Relaxed structures from a DFT study of interstitial Na at the intrinsic stacking fault on (111) in AlP (F-43m)

They can include metastable forms, forms that only their symmetry keeps from distorting, and reference structures, such as a clean host or a free molecule. Many lattices were held, and may come from another functional. Learned potentials proposed many of the starting structures, and made any amorphous part.

A periodic cell with the fault and a point defect at one site (96 Al, 1 Na and 96 P atoms, charge +1), relaxed in r2SCAN:
193
Lattice="11.6084 -6.7021 0 0 13.4042 0 0 0 25.2968" pbc="T T T"
P 5.804 -3.352 2.348
P 9.676 -3.354 2.348
P 9.672 3.348 2.348
P 0.001 6.698 2.348
P 7.738 6.698 2.348
P 1.935 10.053 2.348
P 3.87 -0.001 2.352
P 7.74 -0.003 2.351
P 1.936 3.348 2.352
P 5.803 3.348 2.351
P 3.869 6.701 2.351
P -0.001 13.401 2.351
Al 1.935 -1.118 3.136
Al 5.804 -1.118 3.136
Al 9.676 -1.121 3.134
Al 0.001 2.231 3.136
Al 3.87 2.232 3.138
Al 7.738 2.231 3.136
Al 1.936 5.582 3.136
Al 5.803 5.582 3.136
Al 9.672 5.582 3.134
Al 0 8.934 3.127
Al 3.869 8.936 3.134
Al 7.739 8.934 3.127
P 1.934 -1.118 5.51
P 5.804 -1.117 5.51
P 9.676 -1.121 5.506
P 0 2.231 5.51
P 3.869 2.232 5.513
P 7.738 2.231 5.51
P 1.935 5.583 5.509
P 5.803 5.583 5.51
P 9.67 5.581 5.506
P 0 8.934 5.496
P 3.869 8.938 5.506
P 7.739 8.934 5.496
Al 3.869 -2.233 6.293
Al 7.74 -2.239 6.281
Al 1.934 1.115 6.294
Al 5.804 1.116 6.294
Al 9.677 1.115 6.281
Al 0.002 4.465 6.293
Al 3.869 4.466 6.294
Al 7.736 4.465 6.293
Al 11.606 4.463 6.281
Al 1.932 7.821 6.281
Al 5.806 7.821 6.281
Al 9.669 7.817 6.281
P 3.868 -2.23 8.67
P 7.742 -2.244 8.653
P 1.932 1.116 8.675
P 5.804 1.116 8.675
P 9.682 1.118 8.653
P 0.002 4.466 8.67
P 3.868 4.47 8.675
P 7.734 4.466 8.67
P 11.603 4.458 8.653
P 1.927 7.827 8.653
P 5.809 7.827 8.653
P 9.662 7.82 8.653
Al 7.754 -0.009 9.414
Al 3.868 6.72 9.414
Al 11.591 6.693 9.414
Al 9.675 -3.355 9.451
Al 5.805 -3.347 9.451
Al 3.868 0.001 9.463
Al 9.67 3.347 9.451
Al 1.934 3.351 9.463
Al 5.802 3.351 9.463
Al 0.003 6.702 9.451
Al 7.733 6.702 9.451
Al 1.931 10.057 9.451
P 9.687 -3.365 11.833
P 5.808 -3.329 11.833
P 7.829 -0.052 11.794
P 9.657 3.338 11.833
P 0.018 6.698 11.833
P 7.717 6.698 11.833
P 11.515 6.651 11.794
P 3.867 6.809 11.794
P 1.927 10.075 11.833
P 3.868 0.019 11.859
P 1.949 3.343 11.859
P 5.787 3.343 11.858
Al 7.757 -2.262 12.637
Al 3.868 -2.228 12.636
Al 1.788 1.034 12.571
Al 5.948 1.034 12.571
Al 9.707 1.116 12.637
Al 11.586 4.44 12.637
Al 0.002 4.467 12.636
Al 7.733 4.467 12.636
Al 3.868 4.637 12.57
Al 9.636 7.818 12.637
Al 1.917 7.853 12.637
Al 5.817 7.852 12.637
Na 3.869 2.235 13.76
P 7.741 -2.239 15.01
P 11.594 -2.224 15.011
P 1.885 1.091 15.018
P 5.852 1.091 15.018
P 9.68 1.12 15.011
P 3.868 4.526 15.017
P 7.751 4.478 15.011
P 11.604 4.464 15.011
P 1.929 7.828 15.011
P 5.807 7.828 15.011
P 9.664 7.822 15.011
P 3.868 11.157 15.011
Al 9.67 -3.353 15.812
Al 5.808 -3.349 15.812
Al 3.868 -0.041 15.833
Al 7.782 -0.023 15.829
Al 9.675 3.349 15.812
Al 1.896 3.375 15.833
Al 5.84 3.375 15.832
Al 0.002 6.709 15.812
Al 7.735 6.709 15.812
Al 11.563 6.679 15.829
Al 3.868 6.754 15.829
Al 1.929 10.056 15.812
P 5.804 -3.35 18.174
P 9.672 -3.35 18.174
P 3.869 0.001 18.183
P 7.743 -0.001 18.184
P 1.933 3.353 18.183
P 5.805 3.353 18.183
P 9.674 3.352 18.174
P 0 6.705 18.174
P 3.869 6.71 18.184
P 7.738 6.705 18.174
P 11.603 6.701 18.184
P 1.934 10.055 18.174
Al 7.738 -4.466 18.969
Al 11.602 -4.467 18.972
Al 5.808 -1.12 18.972
Al 9.679 -1.119 18.974
Al 3.869 2.236 18.972
Al 7.745 2.235 18.972
Al 1.932 5.593 18.972
Al 5.806 5.593 18.972
Al 9.668 5.584 18.974
Al 0 8.938 18.969
Al 3.869 8.944 18.974
Al 1.93 12.284 18.972
P 7.739 -4.468 21.333
P 1.934 -1.117 21.334
P 5.805 -1.117 21.334
P 9.675 -1.118 21.335
P 0 2.234 21.334
P 3.869 2.234 21.333
P 7.739 2.233 21.334
P 1.935 5.586 21.334
P 5.804 5.586 21.334
P 9.672 5.584 21.336
P 0 8.937 21.333
P 3.869 8.938 21.336
Al 9.673 -5.586 22.124
Al 3.87 -2.233 22.125
Al 7.74 -2.235 22.124
Al 1.934 1.117 22.124
Al 5.805 1.117 22.124
Al 9.675 1.116 22.124
Al 0.001 4.467 22.124
Al 3.87 4.469 22.124
Al 7.738 4.467 22.124
Al 1.935 7.82 22.124
Al 5.804 7.82 22.124
Al -0.001 11.17 22.124
P 3.87 -2.234 24.49
P 7.74 -2.236 24.49
P 1.935 1.115 24.49
P 5.805 1.115 24.49
P 9.674 1.115 24.49
P 0.002 4.465 24.49
P 3.87 4.467 24.49
P 7.738 4.466 24.49
P 1.935 7.818 24.49
P 5.804 7.818 24.49
P 9.674 7.817 24.49
P 0 11.169 24.49
Al 5.804 -3.352 25.276
Al 9.675 -3.353 25.276
Al 3.87 -0.001 25.278
Al 7.74 -0.002 25.278
Al 1.936 3.349 25.278
Al 5.804 3.349 25.278
Al 9.673 3.349 25.276
Al 0.001 6.699 25.276
Al 3.87 6.701 25.278
Al 7.738 6.7 25.276
Al 1.935 10.053 25.276
Al 0 13.402 25.278

A periodic cell with the fault and a point defect at one site (96 Al, 1 Na and 96 P atoms, charge +1), relaxed in r2SCAN:
193
Lattice="11.6084 -6.7021 0 0 13.4042 0 0 0 25.2968" pbc="T T T"
Al 7.747 -0.004 -0.002
Al 3.869 6.712 -0.002
Al 11.599 6.697 -0.002
P 9.674 -3.351 2.353
P 5.804 -3.349 2.353
P 3.869 0 2.359
P 7.742 -0.001 2.361
P 1.934 3.352 2.359
P 5.804 3.352 2.359
P 9.673 3.351 2.353
P 0.001 6.703 2.353
P 3.869 6.706 2.361
P 7.738 6.703 2.353
P 11.605 6.701 2.362
P 1.934 10.055 2.353
Al 7.739 -4.467 3.14
Al 11.607 -4.468 3.143
Al 1.934 -1.117 3.143
Al 5.805 -1.117 3.143
Al 9.677 -1.118 3.143
Al 3.869 2.235 3.144
Al 7.74 2.235 3.143
Al 1.934 5.587 3.143
Al 5.804 5.587 3.143
Al 9.67 5.584 3.143
Al 0 8.937 3.14
Al 3.869 8.941 3.143
P 7.739 -4.467 5.509
P 1.936 -1.115 5.512
P 5.804 -1.115 5.512
P 9.676 -1.117 5.511
P 0.001 2.235 5.512
P 3.87 2.235 5.514
P 7.738 2.235 5.512
P 1.936 5.585 5.512
P 5.804 5.585 5.512
P 9.672 5.585 5.511
P 0 8.937 5.509
P 3.87 8.939 5.511
Al 9.674 -5.585 6.291
Al 3.87 -2.232 6.296
Al 7.739 -2.233 6.291
Al 1.935 1.118 6.297
Al 5.804 1.118 6.297
Al 9.674 1.117 6.291
Al 0.001 4.469 6.296
Al 3.87 4.469 6.297
Al 7.738 4.468 6.297
Al 1.936 7.82 6.291
Al 5.804 7.82 6.291
Al 0 11.172 6.291
P 9.676 -5.585 8.661
P 3.87 -2.233 8.669
P 7.739 -2.231 8.661
P 1.936 1.118 8.671
P 5.804 1.118 8.671
P 9.672 1.118 8.661
P 0.001 4.469 8.669
P 3.87 4.468 8.671
P 7.74 4.469 8.669
P 1.936 7.818 8.661
P 5.804 7.818 8.661
P 0.001 11.173 8.661
Al 5.807 -3.353 9.446
Al 9.67 -3.351 9.446
Al 9.678 3.351 9.446
Al -0.001 6.707 9.446
Al 7.741 6.707 9.446
Al 1.932 10.051 9.446
Al 0 0 9.453
Al 3.87 0 9.457
Al 7.74 0 9.453
Al 1.934 3.352 9.458
Al 5.805 3.352 9.458
Al 3.87 6.703 9.453
P 9.663 -3.354 11.825
P 3.869 -0.003 11.844
P 7.74 -0.002 11.835
P 11.605 0.009 11.824
P 9.683 3.348 11.824
P 1.932 3.352 11.844
P 5.806 3.352 11.844
P 3.869 6.704 11.836
P 7.741 6.712 11.825
P 11.607 6.701 11.836
P 1.926 10.046 11.824
P 5.811 10.046 11.825
Al 9.675 -5.583 12.621
Al 7.735 -2.235 12.621
Al 11.591 -2.225 12.581
Al 1.93 1.114 12.619
Al 5.809 1.114 12.619
Al 9.672 1.12 12.621
Al 3.869 4.474 12.619
Al 7.756 4.478 12.581
Al 1.932 7.816 12.621
Al 5.805 7.816 12.621
Al 0.003 11.17 12.621
Al 3.868 11.151 12.581
P 9.685 -5.572 15.003
P 7.717 -2.232 15.003
P 11.498 -2.173 14.962
P 1.933 1.116 15.008
P 5.804 1.115 15.007
P 9.658 1.131 15.003
P 3.868 4.469 15.007
P 7.846 4.53 14.962
P 1.926 7.799 15.003
P 5.808 7.799 15.003
P 3.867 11.044 14.962
P 0.017 11.174 15.003
Al 3.868 -0.197 15.729
Al 1.764 3.448 15.73
Al 5.971 3.448 15.727
Al 9.631 -3.354 15.809
Al 7.74 -0.004 15.805
Al 11.587 0.034 15.809
Al 9.713 3.348 15.809
Al 3.867 6.705 15.805
Al 7.756 6.737 15.809
Al 11.604 6.7 15.805
Al 1.911 10.017 15.809
Al 5.823 10.017 15.809
Na 3.869 2.232 16.593
P 9.669 -3.351 18.173
P 3.867 -0.007 18.173
P 7.737 -0.001 18.17
P 11.603 0 18.173
P 1.928 3.353 18.173
P 5.807 3.353 18.172
P 9.674 3.352 18.173
P 3.867 6.701 18.171
P 7.74 6.702 18.173
P 11.606 6.701 18.171
P 1.932 10.049 18.173
P 5.801 10.049 18.173
Al 11.597 -4.474 18.97
Al 5.811 -1.124 18.969
Al 9.67 -1.118 18.969
Al 7.746 2.228 18.969
Al 11.606 2.233 18.972
Al 1.932 5.595 18.97
Al 5.802 5.594 18.969
Al 9.673 5.585 18.969
Al 3.867 8.934 18.969
Al 7.736 8.935 18.972
Al 1.924 12.28 18.97
Al 3.868 2.233 19.173
P 11.605 -4.468 21.335
P 5.803 -1.119 21.334
P 9.672 -1.118 21.333
P 7.739 2.235 21.334
P 11.607 2.234 21.335
P 1.931 5.586 21.334
P 5.804 5.586 21.334
P 9.672 5.585 21.333
P 3.867 8.936 21.333
P 7.737 8.935 21.335
P 1.933 12.285 21.335
P 3.868 2.233 21.468
Al 7.74 -2.236 22.128
Al 11.605 -2.233 22.129
Al 9.675 1.115 22.128
Al 7.739 4.469 22.13
Al 11.604 4.466 22.128
Al 1.933 7.822 22.128
Al 5.802 7.822 22.128
Al 9.669 7.817 22.128
Al 3.868 11.168 22.129
Al 1.901 1.098 22.162
Al 5.835 1.098 22.161
Al 3.868 4.505 22.161
P 9.672 -5.585 24.493
P 3.868 -2.234 24.493
P 7.739 -2.234 24.493
P 11.607 -2.233 24.493
P 1.926 1.113 24.517
P 5.81 1.113 24.517
P 9.673 1.117 24.493
P 3.868 4.477 24.517
P 7.739 4.469 24.493
P 11.607 4.468 24.493
P 1.934 7.82 24.493
P 5.803 7.82 24.493
Al 5.804 -3.35 25.283
Al 9.673 -3.352 25.283
Al 3.868 -0.005 25.291
Al 1.929 3.354 25.291
Al 5.808 3.354 25.291
Al 9.673 3.35 25.283
Al 0 6.703 25.283
Al 7.737 6.703 25.283
Al 1.933 10.054 25.283

A periodic cell with the fault and a point defect at one site (96 Al, 1 Na and 96 P atoms, charge +1), relaxed in r2SCAN:
193
Lattice="11.6084 -6.7021 0 0 13.4042 0 0 0 25.2968" pbc="T T T"
P 7.727 0.006 2.339
P 7.76 6.708 2.339
P 1.939 10.031 2.339
P 5.809 -3.354 2.353
P 9.679 -3.354 2.35
P 0.005 -0.003 2.35
P 3.873 -0.003 2.35
P 1.939 3.348 2.353
P 5.808 3.348 2.35
P 9.678 3.348 2.353
P 0.005 6.698 2.35
P 3.874 6.698 2.35
Al 7.744 -4.467 3.135
Al 5.805 -1.123 3.135
Al 9.662 -1.111 3.093
Al 0.005 2.231 3.13
Al 3.873 2.231 3.13
Al 7.743 2.236 3.135
Al 1.939 5.581 3.13
Al 5.825 5.591 3.093
Al 9.682 5.579 3.135
Al 0.001 8.93 3.135
Al 3.878 8.93 3.135
Al 1.939 12.265 3.093
P 7.757 -4.458 5.511
P 5.789 -1.115 5.511
P 9.571 -1.058 5.467
P 0.003 2.23 5.513
P 3.874 2.23 5.514
P 7.729 2.245 5.511
P 1.939 5.583 5.512
P 5.914 5.642 5.468
P 9.697 5.587 5.511
P -0.001 8.913 5.511
P 3.879 8.913 5.511
P 1.939 12.161 5.468
Al 11.443 -2.139 6.239
Al 1.939 0.919 6.24
Al 4.042 4.561 6.24
Al 7.703 -2.238 6.316
Al 5.811 1.112 6.315
Al 9.658 1.149 6.316
Al 11.592 4.43 6.316
Al 7.784 4.464 6.316
Al 1.939 7.818 6.315
Al 9.676 7.814 6.315
Al 5.828 7.85 6.316
Al 3.895 11.132 6.316
Na 1.936 3.349 7.106
P 9.68 -5.588 8.681
P 7.741 -2.234 8.68
P 11.607 -2.234 8.682
P 1.939 1.107 8.683
P 5.807 1.114 8.681
P 9.674 1.115 8.68
P 3.879 4.468 8.683
P 7.746 4.468 8.68
P 1.94 7.813 8.681
P 5.813 7.816 8.68
P 0.006 11.162 8.68
P 3.873 11.162 8.68
Al 5.809 -3.355 9.485
Al 9.668 -3.357 9.485
Al 3.881 -0.012 9.485
Al 7.741 -0.002 9.484
Al 5.819 3.345 9.485
Al 9.678 3.348 9.485
Al 0.001 6.709 9.485
Al 3.877 6.709 9.485
Al 7.746 6.7 9.484
Al 11.606 6.691 9.485
Al 1.939 10.046 9.484
Al 1.939 3.348 9.686
P 5.809 -3.355 11.855
P 9.676 -3.355 11.857
P 3.876 -0.005 11.856
P 7.743 -0.003 11.855
P 5.811 3.347 11.856
P 9.678 3.348 11.855
P 0.004 6.701 11.856
P 3.875 6.701 11.857
P 7.744 6.699 11.855
P 1.939 10.049 11.855
P 0.003 13.4 11.856
P 1.94 3.348 11.984
Al 7.741 -2.236 12.655
Al 11.582 -2.219 12.686
Al 1.94 1.077 12.686
Al 5.811 1.113 12.659
Al 9.676 1.116 12.655
Al 3.906 4.483 12.686
Al 7.747 4.466 12.655
Al 1.939 7.818 12.659
Al 5.812 7.818 12.655
Al 9.677 7.815 12.659
Al 0.004 11.163 12.655
Al 3.875 11.163 12.655
P 9.679 -5.587 15.029
P 3.874 -2.238 15.026
P 7.743 -2.236 15.026
P 11.607 -2.233 15.048
P 1.94 1.107 15.048
P 5.808 1.115 15.029
P 9.678 1.115 15.026
P 3.881 4.469 15.048
P 7.745 4.466 15.026
P 1.939 7.816 15.029
P 5.81 7.817 15.026
P 0.005 11.166 15.026
Al 5.809 -3.354 15.814
Al 9.672 -3.355 15.824
Al 3.879 -0.008 15.824
Al 7.744 -0.003 15.815
Al 1.94 3.348 15.82
Al 5.816 3.347 15.824
Al 9.678 3.348 15.814
Al 0.003 6.706 15.824
Al 3.876 6.706 15.824
Al 7.744 6.699 15.816
Al 1.94 10.051 15.816
Al 0 13.396 15.824
P 5.809 -3.353 18.18
P 9.676 -3.354 18.187
P 3.876 -0.004 18.187
P 7.744 -0.002 18.181
P 1.939 3.349 18.183
P 5.811 3.348 18.187
P 9.678 3.349 18.18
P 0.004 6.702 18.187
P 3.875 6.702 18.187
P 7.743 6.7 18.181
P 1.939 10.052 18.181
P 0.003 13.4 18.187
Al 1.939 -1.12 18.97
Al 5.811 -1.121 18.969
Al 9.678 -1.119 18.97
Al 0.004 2.232 18.968
Al 3.875 2.232 18.968
Al 7.746 2.231 18.969
Al 1.939 5.584 18.968
Al 5.81 5.583 18.97
Al 9.676 5.581 18.97
Al 0.004 8.937 18.969
Al 3.874 8.937 18.97
Al 7.741 8.933 18.969
P 7.743 -4.471 21.337
P 1.939 -1.119 21.338
P 5.81 -1.12 21.337
P 9.678 -1.119 21.338
P 0.006 2.233 21.336
P 3.873 2.232 21.336
P 7.745 2.231 21.337
P 1.94 5.582 21.336
P 5.809 5.583 21.338
P 9.677 5.582 21.338
P 0.004 8.935 21.337
P 3.874 8.935 21.338
Al 9.679 -5.587 22.116
Al 3.875 -2.236 22.121
Al 7.744 -2.237 22.121
Al 1.939 1.115 22.119
Al 5.808 1.116 22.116
Al 9.679 1.115 22.121
Al 0.005 4.466 22.119
Al 3.874 4.466 22.119
Al 7.743 4.465 22.121
Al 1.939 7.816 22.116
Al 5.808 7.817 22.121
Al 0.004 11.169 22.121
P 9.682 -5.585 24.486
P 3.874 -2.237 24.493
P 7.743 -2.236 24.493
P 1.939 1.115 24.492
P 5.805 1.117 24.486
P 9.678 1.115 24.493
P 0.005 4.465 24.492
P 3.874 4.465 24.492
P 7.744 4.466 24.493
P 1.94 7.812 24.486
P 5.809 7.817 24.493
P 0.005 11.167 24.493
Al 5.809 -3.354 25.274
Al 9.679 -3.354 25.271
Al 0.005 -0.002 25.271
Al 3.874 -0.002 25.271
Al 7.738 0.001 25.265
Al 1.939 3.348 25.272
Al 5.808 3.349 25.271
Al 9.678 3.348 25.274
Al 0.005 6.699 25.27
Al 3.874 6.699 25.271
Al 7.749 6.703 25.265
Al 1.939 10.044 25.265

A periodic cell with the fault and a point defect at one site (96 Al, 1 Na and 96 P atoms, charge +1), relaxed in r2SCAN:
193
Lattice="11.6084 -6.7021 0 0 13.4042 0 0 0 25.2968" pbc="T T T"
P 9.673 -3.351 2.348
P 5.803 -3.35 2.349
P 0.002 0.002 2.342
P 3.868 0.001 2.347
P 7.734 0.003 2.342
P 1.934 3.351 2.347
P 5.802 3.351 2.347
P 9.672 3.351 2.348
P 0 6.702 2.349
P 3.868 6.699 2.342
P 7.737 6.702 2.348
P 1.934 10.055 2.348
Al 7.738 -4.468 3.13
Al 1.934 -1.114 3.129
Al 5.803 -1.114 3.129
Al 9.668 -1.114 3.121
Al 0.001 2.233 3.129
Al 3.868 2.234 3.13
Al 7.736 2.233 3.129
Al 1.936 5.584 3.129
Al 5.801 5.584 3.129
Al 9.677 5.588 3.121
Al -0.001 8.937 3.13
Al 3.868 8.931 3.121
P 7.738 -4.467 5.505
P 1.935 -1.112 5.507
P 5.803 -1.112 5.507
P 9.658 -1.107 5.493
P 0.003 2.234 5.507
P 3.868 2.235 5.509
P 7.734 2.234 5.507
P 1.937 5.583 5.507
P 5.8 5.583 5.507
P 9.687 5.595 5.493
P -0.001 8.937 5.505
P 3.869 8.92 5.493
Al 11.593 -2.224 6.248
Al 7.753 4.478 6.249
Al 3.869 11.154 6.248
Al 9.674 -5.58 6.287
Al 7.734 -2.235 6.288
Al 1.938 1.12 6.295
Al 5.799 1.121 6.295
Al 9.672 1.123 6.287
Al 3.869 4.464 6.295
Al 1.931 7.817 6.287
Al 5.807 7.817 6.287
Al 0.003 11.17 6.287
P 11.519 -2.181 8.621
P 7.827 4.52 8.622
P 3.869 11.068 8.621
P 9.688 -5.571 8.662
P 7.72 -2.227 8.662
P 1.95 1.127 8.686
P 5.788 1.127 8.686
P 9.659 1.131 8.662
P 3.869 4.451 8.686
P 1.931 7.801 8.662
P 5.808 7.8 8.662
P 0.019 11.177 8.662
Al 3.869 -0.165 9.402
Al 1.791 3.435 9.402
Al 5.947 3.435 9.403
Al 9.639 -3.348 9.467
Al 0.004 0.003 9.467
Al 7.735 0.003 9.468
Al 11.589 0.03 9.467
Al 9.707 3.354 9.467
Al 3.869 6.698 9.468
Al 7.758 6.731 9.467
Al 1.92 10.023 9.467
Al 5.819 10.023 9.467
Na 3.868 2.235 10.597
P 9.666 -3.351 11.841
P 3.869 -0.057 11.848
P 7.753 -0.007 11.842
P 11.605 0.008 11.84
P 1.884 3.38 11.849
P 5.854 3.38 11.85
P 9.681 3.351 11.84
P 3.869 6.718 11.842
P 7.742 6.709 11.84
P 11.594 6.695 11.841
P 1.93 10.047 11.84
P 5.808 10.047 11.84
Al 9.671 -5.58 12.649
Al 7.736 -2.238 12.649
Al 9.676 1.122 12.649
Al 1.929 7.82 12.649
Al 5.809 7.819 12.649
Al 0.003 11.166 12.649
Al 11.563 -2.208 12.665
Al 1.897 1.096 12.668
Al 5.841 1.096 12.668
Al 3.869 4.511 12.668
Al 7.784 4.494 12.665
Al 3.869 11.119 12.665
P 9.674 -5.584 15.018
P 7.736 -2.235 15.018
P 11.601 -2.231 15.027
P 1.934 1.116 15.025
P 5.804 1.116 15.025
P 9.673 1.119 15.018
P 3.869 4.468 15.025
P 7.746 4.471 15.027
P 1.933 7.817 15.018
P 5.805 7.816 15.018
P 0.002 11.169 15.018
P 3.869 11.162 15.026
Al 9.668 -3.352 15.815
Al 3.869 -0.007 15.811
Al 7.744 -0.004 15.813
Al 11.606 0.004 15.815
Al 9.679 3.35 15.815
Al 1.929 3.353 15.811
Al 5.809 3.353 15.811
Al 3.869 6.707 15.813
Al 7.741 6.706 15.815
Al 11.603 6.699 15.813
Al 1.932 10.048 15.815
Al 5.807 10.048 15.815
P 9.672 -3.352 18.177
P 3.869 -0.002 18.172
P 7.739 -0.001 18.175
P 9.675 3.35 18.177
P 1.934 3.35 18.172
P 5.805 3.35 18.173
P -0.001 6.702 18.177
P 3.869 6.701 18.175
P 7.74 6.702 18.177
P 1.934 10.051 18.176
P 5.805 10.051 18.177
P 0 13.403 18.174
Al 7.739 -4.469 18.968
Al 5.805 -1.119 18.964
Al 9.673 -1.118 18.966
Al -0.001 2.233 18.964
Al 3.869 2.233 18.96
Al 7.74 2.233 18.964
Al 1.934 5.585 18.964
Al 5.805 5.585 18.964
Al 9.674 5.584 18.966
Al 0 8.935 18.968
Al 3.869 8.935 18.966
Al 1.934 12.285 18.964
P 7.739 -4.469 21.332
P 1.935 -1.118 21.33
P 5.804 -1.118 21.33
P 9.673 -1.118 21.331
P 0 2.233 21.33
P 3.869 2.233 21.326
P 7.739 2.233 21.33
P 1.934 5.584 21.33
P 5.804 5.584 21.33
P 9.673 5.584 21.331
P 0 8.935 21.332
P 3.869 8.935 21.331
Al 9.674 -5.586 22.118
Al 3.869 -2.235 22.118
Al 7.738 -2.235 22.118
Al 1.935 1.116 22.115
Al 5.803 1.117 22.115
Al 9.673 1.116 22.118
Al 0 4.467 22.118
Al 3.869 4.466 22.115
Al 7.738 4.467 22.117
Al 1.934 7.818 22.118
Al 5.804 7.818 22.118
Al 0 11.169 22.118
P 9.672 -5.586 24.487
P 3.869 -2.234 24.487
P 7.739 -2.234 24.487
P 1.935 1.118 24.484
P 5.802 1.117 24.484
P 9.673 1.117 24.487
P -0.001 4.468 24.487
P 3.869 4.466 24.484
P 7.738 4.468 24.487
P 11.607 4.468 24.487
P 1.934 7.819 24.487
P 5.803 7.819 24.487
Al 5.804 -3.351 25.272
Al 9.673 -3.352 25.272
Al 0.001 0.001 25.267
Al 3.869 0 25.27
Al 7.736 0.001 25.267
Al 1.934 3.35 25.27
Al 5.803 3.35 25.27
Al 9.672 3.35 25.272
Al 0 6.702 25.272
Al 3.869 6.7 25.267
Al 7.737 6.702 25.272
Al 1.934 10.054 25.272

A periodic cell with the fault and a point defect at one site (96 Al, 1 Na and 96 P atoms, charge +1), relaxed in r2SCAN:
193
Lattice="11.6084 -6.7021 0 0 13.4042 0 0 0 25.2968" pbc="T T T"
Al 9.675 -3.353 0.003
Al 3.883 -0.009 0.008
Al 1.944 3.349 0.003
Al 0.005 6.708 0.008
Al 7.736 6.693 0.007
Al 0.005 13.396 0.003
P 9.678 -3.356 2.367
P 3.878 -0.007 2.371
P 7.745 -0.005 2.362
P 1.94 3.346 2.367
P 5.809 3.345 2.362
P 9.679 3.347 2.362
P 0.005 6.701 2.371
P 3.874 6.697 2.362
P 7.741 6.695 2.371
P 1.94 10.049 2.362
P 5.81 10.047 2.362
P 0.005 13.399 2.367
Al 7.744 2.229 3.147
Al 3.875 8.931 3.147
Al 5.813 -1.124 3.151
Al 9.679 -1.121 3.151
Al 0.005 2.229 3.152
Al 3.876 2.229 3.151
Al 1.94 5.581 3.151
Al 5.806 5.578 3.151
Al 9.679 5.58 3.151
Al 0.005 8.935 3.151
Al 7.743 8.931 3.151
Al 1.941 12.282 3.151
P 1.94 -1.121 5.52
P 5.812 -1.123 5.519
P 9.68 -1.123 5.52
P 0.005 2.229 5.521
P 3.874 2.229 5.52
P 7.745 2.229 5.516
P 1.94 5.579 5.52
P 5.807 5.579 5.519
P 9.679 5.581 5.52
P 0.005 8.934 5.519
P 3.875 8.931 5.516
P 7.746 8.931 5.52
Al 3.875 -2.239 6.298
Al 7.746 -2.24 6.303
Al 1.94 1.112 6.304
Al 5.81 1.112 6.298
Al 9.68 1.112 6.298
Al 0.006 4.463 6.304
Al 3.874 4.462 6.303
Al 7.744 4.463 6.298
Al 1.94 7.814 6.298
Al 5.81 7.814 6.298
Al 9.68 7.814 6.304
Al 0.006 11.167 6.304
P 9.68 -5.589 8.678
P 3.874 -2.236 8.669
P 7.745 -2.238 8.676
P 1.94 1.113 8.678
P 5.808 1.112 8.668
P 9.681 1.111 8.669
P 0.006 4.463 8.678
P 3.875 4.464 8.676
P 7.746 4.465 8.668
P 1.94 7.814 8.669
P 5.812 7.815 8.669
P 0.006 11.166 8.676
Al 9.679 -3.355 9.464
Al 3.876 -0.004 9.46
Al 7.744 0 9.453
Al 1.941 3.348 9.465
Al 5.814 3.346 9.453
Al 9.677 3.344 9.453
Al 0.006 6.699 9.461
Al 3.876 6.702 9.453
Al 7.744 6.697 9.461
Al 1.943 10.046 9.454
Al 5.806 10.048 9.453
Al 0.006 13.399 9.464
P 3.877 -0.004 11.843
P 7.742 0.007 11.832
P 5.82 3.345 11.832
P 9.672 3.341 11.832
P 0.005 6.701 11.843
P 3.878 6.709 11.832
P 7.742 6.698 11.843
P 1.948 10.043 11.832
P 5.799 10.048 11.832
P 9.676 -3.352 11.851
P 1.943 3.35 11.851
P 0.005 13.398 11.851
Al 7.727 -2.227 12.59
Al 1.945 1.111 12.626
Al 5.808 1.117 12.629
Al 9.677 1.111 12.629
Al 0.005 4.471 12.626
Al 3.892 4.475 12.59
Al 7.748 4.465 12.629
Al 1.942 7.813 12.629
Al 5.811 7.819 12.629
Al 9.674 7.814 12.626
Al 0.005 11.148 12.59
Al 3.871 11.167 12.629
P 9.677 -5.586 15.015
P 7.634 -2.172 14.971
P 1.941 1.115 15.014
P 5.795 1.131 15.012
P 9.672 1.096 15.012
P 0.005 4.468 15.015
P 3.984 4.529 14.972
P 7.764 4.471 15.012
P 1.946 7.798 15.012
P 5.823 7.833 15.012
P 0.005 11.042 14.971
P 3.854 11.173 15.012
Al 9.508 -3.254 15.736
Al 2.11 3.447 15.737
Al 0.004 13.207 15.735
Al 3.877 -0.004 15.814
Al 7.724 0.035 15.819
Al 5.851 3.349 15.819
Al 9.657 3.314 15.819
Al 0.005 6.705 15.815
Al 3.894 6.737 15.819
Al 7.74 6.699 15.815
Al 1.961 10.016 15.819
Al 5.768 10.051 15.819
Na 0.004 2.234 16.599
P 5.806 -3.35 18.183
P 9.673 -3.349 18.181
P 3.873 -0.001 18.18
P 7.74 0 18.183
P 9.679 3.346 18.183
P 1.944 3.352 18.181
P 5.811 3.352 18.183
P 0.005 6.7 18.181
P 3.877 6.702 18.183
P 7.744 6.701 18.181
P 1.939 10.048 18.183
P 0.004 13.397 18.18
Al 1.947 -1.125 18.979
Al 5.807 -1.117 18.979
Al 9.677 -1.108 18.98
Al 3.883 2.228 18.98
Al 7.744 2.233 18.983
Al 1.94 5.594 18.979
Al 5.811 5.584 18.98
Al 9.669 5.578 18.979
Al 0.005 8.933 18.98
Al 3.874 8.934 18.983
Al 7.734 8.93 18.98
Al 0.004 2.232 19.179
P 7.742 -4.47 21.344
P 5.809 -1.12 21.343
P 9.677 -1.119 21.344
P 3.876 2.232 21.344
P 7.744 2.231 21.346
P 1.942 5.583 21.344
P 5.809 5.583 21.344
P 9.679 5.58 21.344
P 0.005 8.933 21.344
P 3.874 8.933 21.346
P 1.94 12.282 21.344
P 0.005 2.231 21.475
Al 3.877 -2.238 22.139
Al 7.742 -2.236 22.14
Al 5.812 1.113 22.139
Al 9.679 1.117 22.139
Al 3.877 4.466 22.14
Al 7.741 4.464 22.139
Al 1.94 7.819 22.139
Al 5.807 7.815 22.139
Al 0.005 11.165 22.14
Al 1.971 1.096 22.17
Al 0.005 4.502 22.17
Al 9.647 7.798 22.17
P 3.876 -2.238 24.503
P 7.744 -2.238 24.503
P 1.947 1.109 24.525
P 5.81 1.112 24.503
P 9.679 1.114 24.503
P 0.005 4.472 24.525
P 3.875 4.464 24.503
P 7.743 4.464 24.503
P 1.94 7.816 24.503
P 5.809 7.814 24.503
P 9.672 7.811 24.525
P 0.005 11.165 24.503
Al 7.745 -0.003 25.292
Al 5.81 3.346 25.292
Al 9.678 3.347 25.292
Al 3.874 6.699 25.292
Al 1.941 10.05 25.292
Al 5.81 10.048 25.292
